Relaxed structures from a DFT study of the reaction PH3(g) → PH2* + H* (dissociative adsorption) at the two atoms of one dimer (bare Si and bare Si) on clean Si(001)-2×1, with one P atom in the nearest like top site that isn't bonded to the site

They can include metastable forms and reference structures, such as a clean host or a free molecule. Learned potentials proposed many of the starting structures, and made any amorphous part.

A slab (H35P2Si111, net moment 1 μB), relaxed in r2SCAN+rVV10 with the first 64 atoms held:
148
Lattice="15.3748 0 0 0 15.3748 0 0 0 25" pbc="T T F"
H 1.922 0.789 6
H 5.766 0.789 6
H 9.609 0.789 6
H 13.453 0.789 6
H 1.922 3.055 6
H 5.766 3.055 6
H 9.609 3.055 6
H 13.453 3.055 6
H 1.922 4.633 6
H 5.766 4.633 6
H 9.609 4.633 6
H 13.453 4.633 6
H 1.922 6.899 6
H 5.766 6.899 6
H 9.609 6.899 6
H 13.453 6.899 6
H 1.922 8.476 6
H 5.766 8.476 6
H 9.609 8.476 6
H 13.453 8.476 6
H 1.922 10.742 6
H 5.766 10.742 6
H 9.609 10.742 6
H 13.453 10.742 6
H 1.922 12.32 6
H 5.766 12.32 6
H 9.609 12.32 6
H 13.453 12.32 6
H 1.922 14.586 6
H 5.766 14.586 6
H 9.609 14.586 6
H 13.453 14.586 6
Si 1.922 1.922 6.968
Si 5.766 1.922 6.968
Si 9.609 1.922 6.968
Si 13.453 1.922 6.968
Si 1.922 5.766 6.968
Si 5.766 5.766 6.968
Si 9.609 5.766 6.968
Si 13.453 5.766 6.968
Si 1.922 9.609 6.968
Si 5.766 9.609 6.968
Si 9.609 9.609 6.968
Si 13.453 9.609 6.968
Si 1.922 13.453 6.968
Si 5.766 13.453 6.968
Si 9.609 13.453 6.968
Si 13.453 13.453 6.968
Si 0 1.922 8.327
Si 3.844 1.922 8.327
Si 7.687 1.922 8.327
Si 11.531 1.922 8.327
Si 0 5.766 8.327
Si 3.844 5.766 8.327
Si 7.687 5.766 8.327
Si 11.531 5.766 8.327
Si 0 9.609 8.327
Si 3.844 9.609 8.327
Si 7.687 9.609 8.327
Si 11.531 9.609 8.327
Si 0 13.453 8.327
Si 3.844 13.453 8.327
Si 7.687 13.453 8.327
Si 11.531 13.453 8.327
Si 3.868 0.002 9.689
Si 7.629 0 9.685
Si 15.318 0 9.685
Si 3.896 3.844 9.68
Si 7.66 3.844 9.676
Si 11.597 3.844 9.673
Si 15.358 3.842 9.684
Si 3.866 7.685 9.688
Si 7.629 7.687 9.682
Si 11.552 7.69 9.684
Si 15.314 7.688 9.68
Si 3.9 11.531 9.684
Si 7.67 11.531 9.686
Si 11.592 11.53 9.687
Si 15.352 11.533 9.688
Si 11.551 15.372 9.685
Si 1.899 0 10.945
Si 1.944 3.843 10.947
Si 9.637 3.845 10.913
Si 1.893 7.687 10.938
Si 9.586 7.697 10.941
Si 1.943 11.531 10.945
Si 9.637 11.53 10.948
Si 9.585 15.365 10.945
Si 5.78 3.843 11.131
Si 13.477 3.846 11.137
Si 5.749 7.678 11.148
Si 13.427 7.693 11.141
Si 5.791 11.532 11.139
Si 13.427 15.369 11.142
Si 5.748 0.01 11.154
Si 13.477 11.529 11.151
Si 9.584 1.93 12.231
Si 9.584 5.761 12.229
Si 1.926 1.92 12.274
Si 1.92 5.764 12.26
Si 1.917 9.61 12.26
Si 9.606 9.61 12.279
Si 9.605 13.448 12.281
Si 1.922 13.454 12.272
Si 13.469 1.925 12.542
Si 13.477 5.767 12.543
Si 5.758 9.608 12.543
Si 5.762 13.454 12.549
Si 5.777 1.941 12.562
Si 5.773 5.747 12.555
Si 13.46 9.606 12.566
Si 13.451 13.453 12.563
Si 11.411 1.946 13.75
Si 11.412 5.75 13.748
Si 0.114 1.814 13.812
Si 7.839 1.944 13.772
Si 3.745 2.034 13.812
Si 3.718 5.673 13.76
Si 7.835 5.744 13.766
Si 0.122 5.894 13.816
Si 0.12 9.482 13.816
Si 7.779 9.492 13.803
Si 3.713 9.699 13.76
Si 11.421 9.725 13.82
Si 3.738 13.346 13.807
Si 11.419 13.335 13.819
Si 0.111 13.556 13.811
Si 7.782 13.571 13.81
Si 2.859 0.003 14.544
Si 0.989 3.855 14.525
Si 0.995 11.518 14.525
Si 10.488 15.342 14.539
Si 10.489 7.724 14.552
Si 8.663 11.531 14.554
Si 2.985 7.686 14.763
Si 10.57 3.849 14.856
P 8.278 3.847 15.024
Si 8.276 0.069 15.204
Si 3.21 3.865 15.234
Si 8.263 7.619 15.207
Si 3.218 11.511 15.233
Si 0.624 7.688 15.329
Si 10.887 11.53 15.272
Si 0.635 15.372 15.266
H 5.488 7.665 16.683
P 4.077 7.667 16.777
H 3.824 6.557 17.603
H 3.829 8.754 17.636

A slab (H35P2Si111, net moment 1 μB), relaxed in r2SCAN+rVV10 with the first 64 atoms held:
148
Lattice="15.3748 0 0 0 15.3748 0 0 0 25" pbc="T T F"
H 1.922 0.789 6
H 5.766 0.789 6
H 9.609 0.789 6
H 13.453 0.789 6
H 1.922 3.055 6
H 5.766 3.055 6
H 9.609 3.055 6
H 13.453 3.055 6
H 1.922 4.633 6
H 5.766 4.633 6
H 9.609 4.633 6
H 13.453 4.633 6
H 1.922 6.899 6
H 5.766 6.899 6
H 9.609 6.899 6
H 13.453 6.899 6
H 1.922 8.476 6
H 5.766 8.476 6
H 9.609 8.476 6
H 13.453 8.476 6
H 1.922 10.742 6
H 5.766 10.742 6
H 9.609 10.742 6
H 13.453 10.742 6
H 1.922 12.32 6
H 5.766 12.32 6
H 9.609 12.32 6
H 13.453 12.32 6
H 1.922 14.586 6
H 5.766 14.586 6
H 9.609 14.586 6
H 13.453 14.586 6
Si 1.922 1.922 6.968
Si 5.766 1.922 6.968
Si 9.609 1.922 6.968
Si 13.453 1.922 6.968
Si 1.922 5.766 6.968
Si 5.766 5.766 6.968
Si 9.609 5.766 6.968
Si 13.453 5.766 6.968
Si 1.922 9.609 6.968
Si 5.766 9.609 6.968
Si 9.609 9.609 6.968
Si 13.453 9.609 6.968
Si 1.922 13.453 6.968
Si 5.766 13.453 6.968
Si 9.609 13.453 6.968
Si 13.453 13.453 6.968
Si 0 1.922 8.327
Si 3.844 1.922 8.327
Si 7.687 1.922 8.327
Si 11.531 1.922 8.327
Si 0 5.766 8.327
Si 3.844 5.766 8.327
Si 7.687 5.766 8.327
Si 11.531 5.766 8.327
Si 0 9.609 8.327
Si 3.844 9.609 8.327
Si 7.687 9.609 8.327
Si 11.531 9.609 8.327
Si 0 13.453 8.327
Si 3.844 13.453 8.327
Si 7.687 13.453 8.327
Si 11.531 13.453 8.327
Si 3.869 0.002 9.691
Si 7.635 0 9.687
Si 11.551 -0.001 9.684
Si 15.313 -0.001 9.684
Si 3.903 3.844 9.677
Si 7.662 3.844 9.676
Si 11.592 3.844 9.674
Si 15.358 3.844 9.687
Si 3.869 7.685 9.691
Si 7.635 7.687 9.687
Si 11.551 7.688 9.684
Si 15.313 7.688 9.684
Si 3.906 11.531 9.679
Si 7.671 11.531 9.682
Si 11.59 11.531 9.683
Si 15.35 11.531 9.688
Si 1.894 0 10.942
Si 1.953 3.844 10.942
Si 9.633 3.844 10.917
Si 1.894 7.688 10.942
Si 1.95 11.532 10.934
Si 9.636 11.53 10.943
Si 9.593 7.695 10.95
Si 9.593 15.367 10.951
Si 5.784 3.844 11.132
Si 13.473 3.844 11.135
Si 13.424 7.696 11.144
Si 5.791 11.531 11.134
Si 13.472 11.531 11.149
Si 13.424 15.367 11.144
Si 5.75 0.011 11.152
Si 5.75 7.677 11.152
Si 9.582 1.931 12.236
Si 9.582 5.757 12.237
Si 1.924 1.921 12.271
Si 1.924 5.766 12.271
Si 1.917 9.614 12.265
Si 9.605 9.611 12.269
Si 1.917 13.449 12.266
Si 9.605 13.45 12.27
Si 13.457 1.924 12.542
Si 13.456 5.764 12.541
Si 5.766 9.61 12.542
Si 5.765 13.452 12.542
Si 5.781 1.942 12.561
Si 5.781 5.746 12.561
Si 13.429 9.613 12.565
Si 13.429 13.449 12.565
Si 0.105 1.813 13.804
Si 7.838 1.944 13.78
Si 11.404 1.944 13.758
Si 3.745 2.034 13.805
Si 3.745 5.655 13.804
Si 7.838 5.745 13.782
Si 11.404 5.745 13.759
Si 0.105 5.872 13.804
Si 0.099 9.507 13.802
Si 7.803 9.507 13.767
Si 3.739 9.719 13.793
Si 11.398 9.748 13.829
Si 3.739 13.345 13.793
Si 11.398 13.314 13.828
Si 0.099 13.554 13.803
Si 7.802 13.551 13.766
Si 2.862 0.003 14.531
Si 0.987 3.843 14.538
Si 2.862 7.686 14.53
Si 10.48 7.733 14.529
Si 0.988 11.531 14.55
Si 10.481 15.329 14.526
Si 8.54 11.53 14.772
Si 10.571 3.844 14.87
P 8.28 3.844 15.036
Si 8.267 0.047 15.178
Si 8.266 7.64 15.186
Si 0.638 7.69 15.249
Si 3.207 3.845 15.261
Si 3.226 11.532 15.263
Si 10.896 11.531 15.34
Si 0.638 15.371 15.253
H 6.054 11.527 16.719
P 7.466 11.523 16.794
H 7.726 10.42 17.628
H 7.729 12.615 17.641

A slab (H35P2Si111, net moment 1 μB), relaxed in r2SCAN+rVV10 with the first 64 atoms held:
148
Lattice="15.3748 0 0 0 15.3748 0 0 0 25" pbc="T T F"
H 1.922 0.789 6
H 5.766 0.789 6
H 9.609 0.789 6
H 13.453 0.789 6
H 1.922 3.055 6
H 5.766 3.055 6
H 9.609 3.055 6
H 13.453 3.055 6
H 1.922 4.633 6
H 5.766 4.633 6
H 9.609 4.633 6
H 13.453 4.633 6
H 1.922 6.899 6
H 5.766 6.899 6
H 9.609 6.899 6
H 13.453 6.899 6
H 1.922 8.476 6
H 5.766 8.476 6
H 9.609 8.476 6
H 13.453 8.476 6
H 1.922 10.742 6
H 5.766 10.742 6
H 9.609 10.742 6
H 13.453 10.742 6
H 1.922 12.32 6
H 5.766 12.32 6
H 9.609 12.32 6
H 13.453 12.32 6
H 1.922 14.586 6
H 5.766 14.586 6
H 9.609 14.586 6
H 13.453 14.586 6
Si 1.922 1.922 6.968
Si 5.766 1.922 6.968
Si 9.609 1.922 6.968
Si 13.453 1.922 6.968
Si 1.922 5.766 6.968
Si 5.766 5.766 6.968
Si 9.609 5.766 6.968
Si 13.453 5.766 6.968
Si 1.922 9.609 6.968
Si 5.766 9.609 6.968
Si 9.609 9.609 6.968
Si 13.453 9.609 6.968
Si 1.922 13.453 6.968
Si 5.766 13.453 6.968
Si 9.609 13.453 6.968
Si 13.453 13.453 6.968
Si 0 1.922 8.327
Si 3.844 1.922 8.327
Si 7.687 1.922 8.327
Si 11.531 1.922 8.327
Si 0 5.766 8.327
Si 3.844 5.766 8.327
Si 7.687 5.766 8.327
Si 11.531 5.766 8.327
Si 0 9.609 8.327
Si 3.844 9.609 8.327
Si 7.687 9.609 8.327
Si 11.531 9.609 8.327
Si 0 13.453 8.327
Si 3.844 13.453 8.327
Si 7.687 13.453 8.327
Si 11.531 13.453 8.327
Si 3.872 0.002 9.691
Si 7.632 0 9.687
Si 15.313 -0.001 9.683
Si 3.906 3.844 9.68
Si 7.661 3.843 9.678
Si 11.589 3.845 9.674
Si 15.36 3.844 9.686
Si 3.872 7.685 9.69
Si 7.626 7.687 9.682
Si 11.547 7.691 9.68
Si 15.314 7.687 9.679
Si 3.908 11.53 9.684
Si 7.667 11.533 9.685
Si 11.583 11.53 9.687
Si 15.354 11.531 9.689
Si 11.547 15.373 9.684
Si 1.895 0 10.938
Si 1.955 3.844 10.944
Si 9.632 3.849 10.921
Si 1.895 7.686 10.935
Si 9.584 7.701 10.937
Si 1.951 11.53 10.943
Si 9.627 11.533 10.95
Si 9.587 15.369 10.951
Si 5.786 3.846 11.14
Si 13.474 3.841 11.13
Si 13.425 7.692 11.131
Si 5.794 11.527 11.146
Si 13.472 11.531 11.144
Si 13.423 15.369 11.14
Si 5.752 0.01 11.158
Si 5.75 7.677 11.155
Si 9.586 1.933 12.237
Si 9.574 5.767 12.224
Si 1.926 1.919 12.27
Si 1.926 5.769 12.269
Si 1.919 9.604 12.265
Si 9.591 9.616 12.269
Si 1.92 13.454 12.267
Si 9.605 13.451 12.284
Si 13.46 1.923 12.539
Si 13.456 5.763 12.53
Si 5.787 1.942 12.568
Si 5.796 5.75 12.569
Si 5.778 9.602 12.557
Si 13.438 9.606 12.55
Si 5.769 13.452 12.553
Si 13.442 13.452 12.558
Si 11.39 5.754 13.714
Si 0.106 1.808 13.802
Si 7.85 1.947 13.786
Si 11.41 1.949 13.757
Si 3.746 2.031 13.806
Si 3.748 5.66 13.805
Si 7.856 5.772 13.792
Si 0.102 5.872 13.795
Si 0.097 9.5 13.794
Si 7.794 9.452 13.829
Si 3.738 9.708 13.799
Si 11.388 9.698 13.768
Si 3.738 13.35 13.801
Si 11.418 13.327 13.824
Si 0.101 13.561 13.801
Si 7.79 13.559 13.816
Si 2.856 0.003 14.539
Si 0.984 3.841 14.529
Si 2.857 7.683 14.549
Si 0.982 11.529 14.53
Si 8.662 11.503 14.546
Si 10.493 15.338 14.545
Si 10.605 7.705 14.767
Si 10.594 3.857 14.869
P 8.3 3.853 15.028
Si 8.283 0.062 15.206
Si 3.205 11.528 15.246
Si 10.89 11.499 15.245
Si 3.202 3.846 15.254
Si 8.255 7.609 15.304
Si 0.616 7.686 15.26
Si 0.629 15.371 15.264
H 13.12 7.671 16.7
P 11.708 7.695 16.777
H 11.436 6.62 17.643
H 11.47 8.811 17.6
